Relaxed point defects in Zn5Te4Se (P3m1)

Each is one defect in a periodic cell, named by the atoms that it adds and removes. Nearby atoms may have rearranged, and its site needn't be the most stable one. Unless it was free, the lattice is the bulk crystal's, which may come from another functional.

One Se vacancy (Se7Te32Zn40, charge +2), relaxed in r2SCAN+rVV10:
79
Lattice="8.4617 0 0 4.2309 7.328 0 0 0 34.8023" pbc="T T T"
Te 2.106 3.639 2.6
Te 6.344 3.638 2.601
Te 4.222 7.31 2.604
Te 8.461 7.311 2.586
Zn 4.219 2.41 3.471
Zn 8.451 2.411 3.495
Zn 6.341 6.077 3.452
Zn 10.562 6.074 3.471
Se 6.373 6.132 5.945
Se 4.227 2.464 5.966
Se 8.456 2.45 6.017
Se 10.569 6.132 5.967
Zn 4.254 7.308 6.548
Zn 4.24 0.043 6.595
Zn 6.325 3.717 6.558
Zn 10.6 3.711 6.583
Te 4.236 0.005 9.32
Te 10.535 3.638 9.311
Te 6.236 3.726 9.288
Te 4.229 7.167 9.278
Zn 8.348 2.35 9.441
Zn 4.178 2.422 10.197
Zn 6.388 6.122 10.248
Zn 10.528 6.062 10.203
Se 4.248 2.426 12.693
Se 6.395 6.135 12.712
Se 10.57 6.128 12.694
Zn 4.278 0.034 13.65
Zn 2.601 3.946 13.67
Zn 5.901 3.947 13.665
Zn 4.25 6.791 13.667
Te 6.348 3.647 16.15
Te 2.12 3.641 16.153
Te 4.237 7.296 16.159
Te 8.468 7.31 16.204
Zn 8.452 2.405 17.114
Zn 4.225 2.411 17.174
Zn 6.346 6.071 17.172
Zn 10.568 6.067 17.174
Te 4.244 2.471 19.737
Te 8.478 2.466 19.683
Te 6.361 6.131 19.733
Te 10.595 6.129 19.735
Zn 4.254 0.036 20.69
Zn 8.484 0.041 20.681
Zn 6.374 3.698 20.684
Zn 10.594 3.699 20.687
Te 2.115 3.637 23.258
Te 6.353 3.636 23.258
Te 4.233 7.309 23.254
Te 8.466 7.301 23.262
Zn 4.226 2.405 24.198
Zn 8.459 2.406 24.208
Zn 6.341 6.07 24.196
Zn 10.575 6.069 24.198
Te 4.236 2.465 26.79
Te 8.466 2.465 26.797
Te 6.351 6.129 26.789
Te 10.583 6.129 26.79
Zn 4.243 0.034 27.717
Zn 8.474 0.033 27.717
Zn 6.356 3.699 27.717
Zn 10.589 3.698 27.717
Te 2.116 3.647 30.328
Te 6.347 3.648 30.329
Te 4.232 7.311 30.329
Te 8.463 7.312 30.331
Zn 4.225 2.414 31.236
Zn 8.456 2.413 31.233
Zn 6.341 6.077 31.239
Zn 10.573 6.076 31.237
Te 4.234 2.471 33.866
Te 8.465 2.467 33.864
Te 6.348 6.131 33.87
Te 10.582 6.131 33.867
Zn 4.24 0.036 34.739
Zn 8.47 0.037 34.749
Zn 6.358 3.697 34.747
Zn 10.583 3.698 34.747

One Se vacancy (Se7Te32Zn40, charge -2), relaxed in r2SCAN+rVV10:
79
Lattice="8.4617 0 0 4.2309 7.328 0 0 0 34.8023" pbc="T T T"
Zn 4.231 0.028 0.093
Zn 8.457 0.025 0.094
Zn 6.343 3.689 0.093
Zn 10.579 3.693 0.074
Te 6.276 3.628 2.686
Te 10.518 3.62 2.664
Te 8.411 7.292 2.688
Te 12.619 7.287 2.687
Zn 4.145 2.395 3.7
Zn 8.388 2.397 3.668
Zn 10.5 6.028 3.704
Zn 6.27 6.062 3.678
Se 4.117 2.44 6.099
Se 8.368 2.424 6.058
Se 10.498 6.041 6.104
Se 6.277 6.104 6.073
Zn 4.19 0.009 6.838
Zn 6.265 3.689 6.9
Zn 12.628 7.32 6.906
Zn 10.445 3.616 6.978
Te 8.367 7.247 9.405
Te 8.344 0.128 9.469
Te 6.375 3.516 9.451
Te 10.38 3.524 9.597
Zn 4.165 2.413 10.253
Zn 6.156 5.999 10.252
Zn 10.551 6.022 10.259
Zn 8.488 2.326 11.627
Se 4.355 2.447 12.71
Se 6.405 6.142 12.705
Se 10.619 6.188 12.719
Zn 7.013 3.749 12.905
Zn 0.227 0.356 12.997
Zn 4.214 0.017 13.312
Zn 2.598 3.929 13.435
Te 6.419 3.649 15.829
Te 0.038 0.024 15.869
Te 2.151 3.666 16.044
Te 8.479 7.327 16.035
Zn 4.332 2.463 16.846
Zn 6.319 6.047 16.803
Zn 8.433 2.408 16.862
Zn 10.643 6.144 16.852
Te 6.356 6.121 19.538
Te 4.252 2.468 19.561
Te 8.473 2.464 19.56
Te 10.596 6.139 19.566
Zn 0.028 0.028 20.472
Zn 4.239 0.03 20.461
Zn 6.363 3.7 20.476
Zn 10.594 3.699 20.458
Te 2.117 3.645 23.148
Te 8.464 7.31 23.148
Te 6.35 3.646 23.157
Te 4.233 7.312 23.155
Zn 4.225 2.41 24.078
Zn 8.458 2.412 24.081
Zn 6.341 6.076 24.078
Zn 10.571 6.073 24.076
Te 4.236 2.457 26.737
Te 8.468 2.456 26.739
Te 6.353 6.12 26.736
Te 10.584 6.12 26.736
Zn 4.244 0.027 27.685
Zn 8.476 0.026 27.69
Zn 6.36 3.691 27.69
Zn 10.59 3.691 27.69
Te 2.111 3.641 30.324
Te 6.343 3.645 30.324
Te 4.23 7.306 30.324
Te 8.456 7.305 30.32
Zn 4.22 2.407 31.283
Zn 8.448 2.407 31.291
Zn 6.336 6.072 31.296
Zn 10.565 6.073 31.283
Te 4.223 2.453 33.897
Te 8.449 2.453 33.905
Te 6.335 6.119 33.91
Te 10.566 6.122 33.897

One Se vacancy (Se7Te32Zn40, charge +1, atomic moments summing to 0.5 μB), relaxed in r2SCAN+rVV10:
79
Lattice="8.4617 0 0 4.2309 7.328 0 0 0 34.8023" pbc="T T T"
Te 2.103 3.64 2.599
Te 6.344 3.637 2.597
Te 4.226 7.309 2.597
Te 8.46 7.311 2.586
Zn 4.216 2.414 3.491
Zn 8.449 2.408 3.517
Zn 6.34 6.073 3.477
Zn 10.565 6.075 3.49
Se 6.366 6.125 5.946
Se 8.453 2.444 6.006
Se 4.227 2.471 5.96
Se 10.575 6.127 5.961
Zn 4.242 0.044 6.607
Zn 6.333 3.714 6.62
Zn 10.594 3.707 6.626
Zn 4.256 7.31 6.612
Te 4.228 0.001 9.267
Te 10.532 3.641 9.308
Te 6.232 3.723 9.309
Te 4.227 7.164 9.302
Zn 8.348 2.349 9.525
Zn 4.163 2.396 10.226
Zn 10.499 6.069 10.238
Zn 6.406 6.13 10.3
Se 4.231 2.346 12.661
Se 10.488 6.146 12.669
Se 6.468 6.173 12.712
Zn 4.264 0.021 13.603
Zn 2.842 4.079 13.718
Zn 5.584 4.116 13.75
Zn 4.238 6.425 13.754
Te 2.132 3.65 16.148
Te 6.356 3.665 16.151
Te 4.254 7.299 16.161
Te 8.489 7.325 16.185
Zn 8.458 2.411 17.046
Zn 4.238 2.428 17.147
Zn 6.37 6.088 17.141
Zn 10.587 6.074 17.146
Te 4.245 2.467 19.734
Te 8.48 2.464 19.655
Te 6.368 6.135 19.725
Te 10.589 6.133 19.732
Zn 8.485 0.044 20.641
Zn 6.38 3.696 20.638
Zn 10.589 3.699 20.647
Zn 4.25 0.037 20.67
Te 2.115 3.641 23.244
Te 6.357 3.641 23.238
Te 4.235 7.315 23.24
Te 8.467 7.305 23.261
Zn 4.228 2.412 24.169
Zn 8.458 2.41 24.185
Zn 6.339 6.073 24.17
Zn 10.577 6.072 24.171
Te 4.237 2.466 26.781
Te 8.467 2.464 26.791
Te 6.352 6.128 26.782
Te 10.585 6.129 26.783
Zn 4.243 0.034 27.707
Zn 8.475 0.032 27.71
Zn 6.357 3.699 27.71
Zn 10.59 3.699 27.708
Te 2.119 3.648 30.327
Te 6.348 3.649 30.329
Te 4.235 7.311 30.329
Te 8.465 7.312 30.328
Zn 4.227 2.414 31.239
Zn 8.459 2.413 31.234
Zn 6.343 6.077 31.242
Zn 10.574 6.077 31.239
Te 4.235 2.472 33.866
Te 8.468 2.468 33.861
Te 6.351 6.131 33.868
Te 10.584 6.13 33.866
Zn 4.243 0.037 34.75
Zn 8.472 0.038 34.759
Zn 6.36 3.698 34.759
Zn 10.585 3.699 34.761

One Se vacancy (Se7Te32Zn40, charge -1, atomic moments summing to 0.6 μB), relaxed in r2SCAN+rVV10:
79
Lattice="8.4617 0 0 4.2309 7.328 0 0 0 34.8023" pbc="T T T"
Zn 4.205 0.012 0.089
Zn 8.434 0.011 0.083
Zn 6.318 3.677 0.082
Zn 10.553 3.679 0.077
Te 6.272 3.633 2.694
Te 10.514 3.624 2.688
Te 8.403 7.295 2.708
Te 12.619 7.283 2.695
Zn 8.383 2.395 3.642
Zn 4.15 2.402 3.689
Zn 10.501 6.041 3.694
Zn 6.268 6.064 3.678
Se 4.141 2.44 6.116
Se 8.396 2.432 6.059
Se 6.269 6.089 6.103
Se 10.52 6.064 6.119
Zn 4.187 -0.001 6.817
Zn 8.404 0.032 6.877
Zn 6.307 3.651 6.866
Zn 10.481 3.642 6.952
Te 8.354 7.245 9.406
Te 8.338 0.072 9.485
Te 6.317 3.515 9.471
Te 10.324 3.511 9.579
Zn 4.095 2.402 10.248
Zn 6.18 6.001 10.281
Zn 10.517 5.996 10.251
Zn 8.194 2.286 11.342
Se 4.33 2.416 12.703
Se 6.364 6.102 12.717
Se 10.607 6.191 12.706
Zn 8.569 0.359 13.016
Zn 6.738 3.568 13.017
Zn 8.423 7.3 13.376
Zn 2.675 3.978 13.511
Te 0.085 0.07 15.837
Te 6.481 3.649 15.835
Te 4.295 0.004 16.041
Te 2.224 3.698 16.07
Zn 6.351 6.07 16.807
Zn 8.507 2.425 16.902
Zn 4.39 2.461 16.879
Zn 10.706 6.182 16.884
Te 6.393 6.13 19.511
Te 4.313 2.476 19.556
Te 8.529 2.475 19.56
Te 10.644 6.154 19.561
Zn 0.078 0.038 20.488
Zn 4.277 0.033 20.468
Zn 2.197 3.709 20.469
Zn 6.421 3.716 20.488
Te 2.145 3.658 23.135
Te 6.375 3.659 23.147
Te 4.261 7.323 23.147
Te 8.488 7.32 23.133
Zn 4.248 2.422 24.078
Zn 8.485 2.427 24.083
Zn 6.368 6.09 24.085
Zn 10.595 6.087 24.078
Te 4.239 2.461 26.727
Te 8.47 2.464 26.733
Te 6.352 6.128 26.733
Te 10.584 6.125 26.727
Zn 4.244 0.031 27.684
Zn 8.472 0.033 27.685
Zn 6.358 3.697 27.685
Zn 10.591 3.695 27.686
Te 6.332 3.646 30.322
Te 10.564 3.646 30.323
Te 8.447 7.31 30.32
Te 12.678 7.31 30.322
Zn 4.208 2.411 31.282
Zn 8.438 2.412 31.283
Zn 6.323 6.076 31.283
Zn 10.552 6.077 31.28
Te 4.198 2.442 33.91
Te 8.429 2.444 33.912
Te 6.313 6.109 33.913
Te 10.543 6.11 33.909

One Te vacancy (Se8Te31Zn40, charge +2), relaxed in r2SCAN+rVV10:
79
Lattice="8.4617 0 0 4.2309 7.328 0 0 0 34.8023" pbc="T T T"
Te 2.119 3.636 2.575
Te 6.316 3.632 2.589
Te 8.449 7.32 2.571
Te 4.225 7.314 2.723
Zn 4.208 2.407 3.5
Zn 8.445 2.497 3.491
Zn 6.398 6.036 3.491
Zn 10.496 6.042 3.494
Zn 8.469 0.037 5.705
Se 4.232 2.467 5.992
Se 8.463 2.499 5.998
Se 6.37 6.117 5.996
Se 10.559 6.122 6
Zn 4.234 0.043 6.596
Zn 6.348 3.698 6.589
Zn 10.592 3.696 6.595
Te 4.191 0.058 9.299
Te 2.145 3.595 9.296
Te 6.278 3.619 9.287
Zn 4.216 2.428 10.468
Zn 8.43 2.897 10.497
Zn 6.729 5.844 10.495
Zn 10.129 5.842 10.466
Se 4.241 2.446 12.838
Se 8.466 2.459 12.801
Se 6.364 6.101 12.8
Se 10.581 6.106 12.769
Zn 0.029 0.021 13.527
Zn 4.276 0.032 13.605
Zn 2.164 3.692 13.604
Zn 6.351 3.675 13.611
Te 4.218 7.29 16.107
Te 2.101 3.632 16.172
Te 6.336 3.629 16.176
Te 8.452 7.292 16.173
Zn 4.211 2.398 17.123
Zn 8.441 2.384 17.108
Zn 6.32 6.065 17.11
Zn 10.566 6.065 17.116
Te 4.236 2.462 19.699
Te 8.466 2.453 19.687
Te 6.345 6.129 19.688
Te 10.585 6.128 19.692
Zn 4.241 0.03 20.63
Zn 8.472 0.031 20.643
Zn 6.361 3.695 20.629
Zn 10.586 3.695 20.629
Te 2.115 3.636 23.227
Te 6.347 3.636 23.228
Te 4.231 7.3 23.235
Te 8.463 7.3 23.228
Zn 4.225 2.404 24.155
Zn 8.456 2.405 24.155
Zn 6.341 6.067 24.154
Zn 10.571 6.067 24.155
Te 4.231 2.462 26.774
Te 8.463 2.464 26.771
Te 6.352 6.125 26.77
Te 10.579 6.126 26.772
Zn 4.239 0.031 27.678
Zn 8.471 0.031 27.666
Zn 6.353 3.696 27.675
Zn 10.583 3.697 27.677
Te 2.113 3.644 30.315
Te 6.348 3.647 30.313
Te 4.229 7.31 30.307
Te 8.46 7.301 30.316
Zn 4.227 2.408 31.184
Zn 8.455 2.409 31.2
Zn 6.333 6.078 31.201
Zn 10.575 6.076 31.196
Te 4.236 2.467 33.836
Te 8.461 2.463 33.87
Te 6.342 6.128 33.871
Te 10.585 6.13 33.861
Zn 4.238 0.038 34.707
Zn 8.466 0.033 34.725
Zn 6.348 3.695 34.727
Zn 10.591 3.692 34.711

One Te vacancy (Se8Te31Zn40, charge -2), relaxed in r2SCAN+rVV10:
79
Lattice="8.4617 0 0 4.2309 7.328 0 0 0 34.8023" pbc="T T T"
Zn 4.236 0.037 0.007
Zn 8.466 0.037 0.002
Zn 6.35 3.701 0.001
Zn 10.581 3.7 0.003
Te 2.111 3.636 2.645
Te 6.345 3.632 2.643
Te 4.227 7.297 2.645
Te 8.459 7.298 2.648
Zn 4.221 2.401 3.608
Zn 8.453 2.399 3.615
Zn 6.336 6.063 3.614
Zn 10.567 6.065 3.62
Se 4.246 2.412 6.047
Se 8.479 2.406 6.054
Se 6.361 6.071 6.053
Se 10.584 6.076 6.06
Zn 2.152 3.644 6.817
Zn 6.379 3.643 6.813
Zn 4.264 7.304 6.823
Zn 8.486 7.318 6.831
Te 2.09 3.564 9.424
Te 6.318 3.551 9.418
Te 4.21 7.218 9.428
Te 8.421 7.241 9.441
Zn 8.423 2.327 10.406
Zn 6.31 5.964 10.432
Zn 10.526 5.992 10.41
Zn 4.192 2.343 10.453
Se 8.473 2.317 12.806
Se 6.37 5.956 12.834
Se 10.553 6.004 12.814
Se 4.231 2.385 12.859
Zn 4.266 7.203 13.577
Zn 8.471 7.27 13.591
Zn 6.418 3.539 13.743
Zn 2.091 3.579 13.655
Te 4.218 7.183 16.129
Te 10.463 3.537 16.249
Te 8.362 7.235 16.16
Te 6.477 3.328 16.341
Zn 4.162 2.361 17.15
Zn 6.274 5.832 17.073
Zn 10.517 6.027 17.063
Zn 8.689 2.087 17.855
Te 10.551 6.335 19.646
Te 3.992 2.71 19.709
Te 6.306 6.053 19.671
Zn 8.545 0.572 19.764
Zn 4.102 0.216 20.333
Zn 10.087 3.744 20.379
Zn 7.648 3.881 20.538
Te 8.47 0.219 22.865
Te 6.367 3.717 23.046
Te 4.207 0.091 23.085
Te 10.582 3.801 23.141
Zn 6.253 6.187 23.844
Zn 4.225 2.528 23.946
Zn 10.638 6.28 23.874
Zn 8.464 2.54 24.043
Te 6.327 6.195 26.613
Te 10.575 6.219 26.628
Te 4.231 2.528 26.665
Te 8.457 2.516 26.719
Zn 4.216 0.088 27.544
Zn 10.59 3.781 27.539
Zn 8.466 0.065 27.59
Zn 6.336 3.775 27.565
Te 4.209 0.033 30.245
Te 10.554 3.705 30.245
Te 8.442 0.027 30.277
Te 6.321 3.7 30.262
Zn 4.192 2.466 31.182
Zn 8.432 2.469 31.183
Zn 6.323 6.129 31.195
Zn 10.541 6.129 31.192
Te 4.227 2.468 33.855
Te 8.458 2.471 33.856
Te 6.345 6.135 33.863
Te 10.573 6.134 33.861

One Te vacancy (Se8Te31Zn40, charge +1, atomic moments summing to 0.5 μB), relaxed in r2SCAN+rVV10:
79
Lattice="8.4617 0 0 4.2309 7.328 0 0 0 34.8023" pbc="T T T"
Te 6.319 3.645 2.569
Te 10.562 3.646 2.576
Te 8.439 7.307 2.568
Te 12.675 7.315 2.648
Zn 4.207 2.408 3.466
Zn 8.429 2.464 3.497
Zn 6.351 6.056 3.5
Zn 10.516 6.065 3.5
Zn 8.476 0.041 5.939
Se 4.25 2.477 5.922
Se 8.473 2.499 5.976
Se 6.374 6.126 5.978
Se 10.578 6.129 5.978
Zn 4.254 0.088 6.624
Zn 2.177 3.687 6.624
Zn 6.343 3.694 6.639
Te 4.193 0.104 9.256
Te 2.19 3.575 9.254
Te 6.232 3.592 9.264
Zn 4.216 2.429 10.462
Zn 9.863 5.688 10.518
Zn 8.439 3.31 10.601
Zn 7.072 5.653 10.588
Se 4.221 2.432 12.843
Se 8.451 2.456 12.818
Se 6.354 6.088 12.812
Se 10.576 6.099 12.762
Zn 0.013 0.009 13.457
Zn 6.354 3.676 13.593
Zn 10.582 3.698 13.578
Zn 8.494 7.315 13.577
Te 4.219 7.293 16.089
Te 2.106 3.633 16.174
Te 6.334 3.63 16.184
Te 8.453 7.291 16.174
Zn 4.211 2.396 17.102
Zn 8.447 2.384 17.082
Zn 6.317 6.072 17.084
Zn 10.572 6.069 17.088
Te 4.231 2.457 19.698
Te 8.463 2.453 19.685
Te 6.344 6.127 19.687
Te 10.583 6.126 19.689
Zn 4.24 0.027 20.617
Zn 8.471 0.029 20.623
Zn 6.355 3.694 20.612
Zn 10.583 3.694 20.615
Te 2.115 3.635 23.226
Te 6.348 3.636 23.225
Te 4.232 7.3 23.23
Te 8.463 7.297 23.228
Zn 4.226 2.403 24.147
Zn 8.457 2.404 24.149
Zn 6.341 6.067 24.149
Zn 10.573 6.067 24.149
Te 4.232 2.459 26.771
Te 8.463 2.461 26.771
Te 6.351 6.123 26.77
Te 10.58 6.123 26.77
Zn 4.24 0.029 27.682
Zn 8.47 0.029 27.675
Zn 6.354 3.694 27.682
Zn 10.584 3.694 27.682
Te 2.112 3.643 30.312
Te 6.346 3.642 30.312
Te 4.229 7.305 30.305
Te 8.461 7.302 30.312
Zn 4.223 2.408 31.201
Zn 8.455 2.406 31.209
Zn 6.336 6.074 31.208
Zn 10.573 6.074 31.209
Te 4.231 2.463 33.842
Te 8.463 2.46 33.854
Te 6.345 6.126 33.853
Te 10.583 6.128 33.853
Zn 4.238 0.031 34.731
Zn 8.47 0.031 34.746
Zn 6.351 3.694 34.733
Zn 10.584 3.694 34.736

One Te vacancy (Se8Te31Zn40, charge -1, atomic moments summing to 0.6 μB), relaxed in r2SCAN+rVV10:
79
Lattice="8.4617 0 0 4.2309 7.328 0 0 0 34.8023" pbc="T T T"
Zn 4.236 0.037 0.002
Te 2.113 3.635 2.636
Te 6.345 3.633 2.634
Te 4.229 7.297 2.634
Te 8.46 7.298 2.641
Zn 4.222 2.401 3.6
Zn 8.454 2.399 3.6
Zn 6.338 6.064 3.599
Zn 10.57 6.066 3.604
Se 4.236 2.403 6.051
Se 8.47 2.403 6.051
Se 6.356 6.07 6.051
Se 10.58 6.071 6.056
Zn 2.14 3.641 6.799
Zn 6.367 3.64 6.79
Zn 4.254 7.301 6.8
Zn 8.481 7.305 6.818
Te 2.092 3.567 9.432
Te 6.319 3.556 9.421
Te 4.215 7.212 9.43
Te 8.429 7.235 9.453
Zn 4.195 2.343 10.436
Zn 8.425 2.321 10.385
Zn 6.311 5.97 10.429
Zn 10.54 5.995 10.415
Se 8.473 2.328 12.814
Se 10.574 6.004 12.847
Se 4.232 2.379 12.871
Se 6.35 5.96 12.859
Zn 2.099 3.574 13.648
Zn 4.263 7.243 13.584
Zn 8.468 7.26 13.555
Zn 6.41 3.53 13.7
Te 8.366 7.247 16.142
Te 4.194 7.154 16.19
Te 6.433 3.366 16.347
Te 10.413 3.488 16.273
Zn 10.471 5.976 17.045
Zn 4.134 2.355 17.147
Zn 6.31 5.874 17.075
Zn 8.49 2.068 17.768
Te 10.523 6.311 19.63
Te 4.057 2.694 19.712
Te 6.327 6.09 19.666
Zn 8.508 0.562 19.955
Zn 4.125 0.224 20.415
Zn 10.198 3.75 20.421
Zn 7.574 3.831 20.486
Te 8.479 0.219 22.871
Te 6.417 3.719 23.01
Te 4.219 0.094 23.103
Te 10.575 3.795 23.124
Zn 4.245 2.536 23.943
Zn 6.27 6.185 23.881
Zn 10.642 6.276 23.91
Zn 8.471 2.532 24.093
Te 4.247 2.553 26.63
Te 6.329 6.201 26.601
Te 10.588 6.22 26.614
Te 8.471 2.518 26.726
Zn 4.224 0.104 27.529
Zn 8.473 0.067 27.617
Zn 6.353 3.788 27.584
Zn 10.606 3.785 27.564
Te 4.222 0.046 30.212
Te 10.562 3.711 30.236
Te 8.454 0.029 30.274
Te 6.329 3.711 30.251
Zn 4.2 2.47 31.187
Zn 8.439 2.473 31.186
Zn 6.346 6.14 31.198
Zn 10.544 6.135 31.192
Te 4.227 2.469 33.845
Te 8.459 2.473 33.845
Te 10.57 6.136 33.847
Te 6.347 6.138 33.852
Zn 8.466 0.036 34.794
Zn 6.35 3.701 34.795
Zn 10.581 3.701 34.798

One Zn vacancy (Se8Te32Zn39, charge -2), loosely relaxed in r2SCAN+rVV10:
79
Lattice="8.4617 0 0 4.2309 7.328 0 0 0 34.8023" pbc="T T T"
Te 2.114 3.641 2.624
Te 6.339 3.641 2.622
Te 4.225 7.305 2.624
Te 8.454 7.312 2.623
Zn 4.22 2.411 3.548
Zn 8.451 2.409 3.538
Zn 6.335 6.073 3.538
Zn 10.563 6.075 3.538
Se 4.232 2.464 6.027
Se 8.462 2.464 6.019
Se 6.347 6.127 6.019
Se 10.576 6.127 6.019
Zn 4.242 0.036 6.702
Zn 8.473 0.036 6.699
Zn 6.359 3.701 6.704
Zn 10.588 3.701 6.703
Te 6.323 3.647 9.361
Te 10.553 3.646 9.36
Te 8.438 7.31 9.36
Te 12.669 7.31 9.358
Zn 4.198 2.414 10.314
Zn 8.429 2.414 10.315
Zn 6.313 6.079 10.315
Zn 10.544 6.078 10.315
Se 4.251 2.453 12.755
Se 8.482 2.453 12.756
Se 6.366 6.118 12.756
Se 10.596 6.117 12.756
Zn 0.039 0.026 13.504
Zn 4.27 0.028 13.504
Zn 2.155 3.69 13.504
Zn 6.386 3.691 13.501
Te 2.114 3.635 16.116
Te 6.345 3.637 16.113
Te 4.229 7.301 16.115
Te 8.458 7.303 16.116
Zn 4.222 2.405 17.101
Zn 8.45 2.404 17.096
Zn 6.335 6.066 17.096
Zn 10.565 6.067 17.093
Te 4.242 2.47 19.691
Te 8.468 2.46 19.683
Te 6.349 6.126 19.683
Te 10.58 6.128 19.68
Zn 4.239 0.036 20.674
Zn 8.473 0.033 20.693
Zn 6.373 3.702 20.7
Zn 10.587 3.699 20.681
Te 8.44 7.312 23.243
Te 12.666 7.289 23.25
Te 2.105 3.634 23.251
Te 6.366 3.651 23.27
Zn 4.227 2.414 24.23
Zn 8.457 2.394 24.306
Zn 6.332 6.079 24.297
Zn 10.509 6.054 24.281
Te 4.282 2.506 26.804
Te 10.629 6.168 26.821
Te 6.174 6.287 26.837
Te 8.5 2.201 26.856
Zn 10.486 3.703 27.524
Zn 6.563 3.813 27.493
Zn 8.436 7.297 27.526
Te 4.227 7.311 30.169
Te 6.371 3.67 30.257
Te 10.559 3.666 30.27
Te 8.462 7.291 30.266
Zn 4.231 2.422 31.06
Zn 8.451 2.352 31.132
Zn 6.28 6.122 31.138
Zn 10.63 6.123 31.135
Te 4.24 2.468 33.808
Te 8.469 2.47 33.848
Te 10.578 6.13 33.847
Te 6.351 6.135 33.85
Zn 4.239 0.04 34.731
Zn 8.468 0.035 34.733
Zn 2.135 3.693 34.732
Zn 6.353 3.699 34.731

One Zn vacancy (Se8Te32Zn39, charge -1, atomic moments summing to 0.7 μB), loosely relaxed in r2SCAN+rVV10:
79
Lattice="8.4617 0 0 4.2309 7.328 0 0 0 34.8023" pbc="T T T"
Te 2.111 3.642 2.609
Te 6.34 3.641 2.611
Te 4.221 7.305 2.622
Te 8.451 7.313 2.608
Zn 4.217 2.411 3.549
Zn 8.45 2.41 3.545
Zn 6.333 6.073 3.544
Zn 10.557 6.075 3.542
Se 4.23 2.464 6.014
Se 8.46 2.464 6.011
Se 6.346 6.126 6.011
Se 10.574 6.127 6.01
Zn 4.241 0.036 6.708
Zn 8.472 0.036 6.704
Zn 6.357 3.701 6.709
Zn 10.587 3.701 6.708
Te 6.323 3.645 9.359
Te 10.555 3.645 9.358
Te 8.439 7.309 9.358
Te 12.669 7.309 9.356
Zn 4.199 2.413 10.308
Zn 8.431 2.413 10.307
Zn 6.314 6.078 10.306
Zn 10.546 6.077 10.307
Se 4.25 2.454 12.754
Se 8.481 2.453 12.753
Se 6.364 6.118 12.753
Se 10.595 6.117 12.754
Zn 0.036 0.026 13.484
Zn 4.267 0.027 13.482
Zn 2.152 3.69 13.482
Zn 6.384 3.691 13.48
Te 2.115 3.636 16.112
Te 6.345 3.636 16.111
Te 4.229 7.299 16.114
Te 8.461 7.302 16.112
Zn 4.223 2.405 17.073
Zn 8.453 2.405 17.073
Zn 6.338 6.068 17.073
Zn 10.567 6.068 17.072
Te 4.238 2.469 19.683
Te 8.462 2.464 19.681
Te 6.345 6.127 19.681
Te 10.577 6.128 19.68
Zn 4.237 0.036 20.639
Zn 10.586 3.698 20.645
Zn 8.467 0.035 20.651
Zn 6.359 3.701 20.66
Te 2.102 3.627 23.242
Te 8.434 7.309 23.235
Te 12.67 7.295 23.238
Te 6.353 3.64 23.258
Zn 4.222 2.408 24.2
Zn 10.531 6.061 24.198
Zn 8.451 2.405 24.274
Zn 6.332 6.067 24.256
Te 8.512 2.227 26.837
Te 4.286 2.523 26.795
Te 10.565 6.13 26.782
Te 6.245 6.26 26.82
Zn 6.588 3.806 27.576
Zn 4.239 0.06 27.678
Zn 10.546 3.686 27.661
Te 12.673 7.298 30.12
Te 6.378 3.673 30.267
Te 10.554 3.658 30.315
Te 8.455 7.31 30.319
Zn 4.242 2.441 31.134
Zn 8.43 2.309 31.182
Zn 6.238 6.123 31.184
Zn 10.636 6.125 31.195
Te 4.242 2.47 33.819
Te 8.467 2.459 33.845
Te 6.343 6.133 33.847
Te 10.58 6.131 33.854
Zn 4.236 0.039 34.746
Zn 6.359 3.698 34.75
Zn 10.592 3.693 34.747
Zn 8.469 0.034 34.765

One interstitial Se atom (Se9Te32Zn40, charge -2), loosely relaxed in r2SCAN+rVV10:
81
Lattice="8.4617 0 0 4.2309 7.328 0 0 0 34.8023" pbc="T T T"
Zn 4.199 0.16 0.029
Zn 2.101 3.633 0.014
Zn 12.656 7.29 0.072
Te 6.319 3.649 2.636
Te 4.185 0.035 2.718
Te 10.541 3.63 2.685
Te 12.649 7.324 2.723
Zn 8.409 2.433 3.623
Zn 4.202 2.456 3.633
Zn 6.306 6.078 3.574
Zn 10.509 6.076 3.569
Se 6.335 6.137 6.043
Se 10.564 6.138 6.043
Se 4.221 2.496 6.089
Se 8.433 2.48 6.083
Zn 4.232 0.047 6.691
Zn 8.461 0.036 6.718
Zn 10.564 3.721 6.727
Zn 6.339 3.731 6.753
Te 6.319 3.656 9.404
Te 10.548 3.656 9.383
Te 8.432 7.318 9.361
Te 12.662 7.315 9.378
Zn 4.192 2.416 10.309
Zn 8.429 2.418 10.31
Zn 6.312 6.095 10.312
Zn 10.536 6.09 10.309
Se 4.275 2.464 12.751
Se 8.51 2.464 12.752
Se 6.395 6.134 12.753
Se 10.623 6.132 12.751
Zn 0.064 0.038 13.433
Zn 4.298 0.039 13.435
Zn 2.178 3.701 13.432
Zn 6.41 3.698 13.42
Te 2.167 3.644 16.077
Te 6.397 3.64 16.067
Te 4.284 7.303 16.078
Te 8.515 7.307 16.078
Zn 4.277 2.411 17.014
Zn 8.508 2.409 17.011
Zn 6.396 6.07 17.015
Zn 10.624 6.072 17.023
Te 4.299 2.463 19.624
Te 8.523 2.462 19.619
Te 6.412 6.125 19.625
Te 10.638 6.128 19.631
Zn 0.075 0.037 20.58
Zn 4.302 0.037 20.589
Zn 2.188 3.693 20.574
Zn 6.421 3.697 20.59
Te 4.255 0.016 23.176
Te 2.152 3.63 23.161
Te 6.411 3.639 23.182
Te 4.27 7.298 23.164
Zn 6.38 6.074 24.143
Zn 10.576 6.063 24.095
Zn 4.27 2.45 24.169
Zn 8.507 2.387 24.178
Te 10.7 6.205 26.644
Te 6.429 6.175 26.708
Te 4.295 2.549 26.754
Te 8.545 2.487 26.764
Zn 4.354 0.081 27.653
Zn 6.448 3.768 27.725
Zn 10.634 3.822 27.688
Zn 0.171 0.098 27.938
Te 7.056 0.242 30.119
Se 1.562 0.371 30.099
Te 4.239 0.058 30.253
Te 6.483 3.787 30.32
Te 10.482 3.815 30.288
Zn 4.253 2.586 30.976
Zn 8.567 2.198 31.181
Zn 5.491 5.815 31.533
Zn 11.628 5.572 31.777
Te 4.221 2.523 33.771
Te 8.456 2.372 33.86
Te 6.368 6.173 33.989
Te 10.488 6.105 34.057
Zn 6.357 3.698 34.738
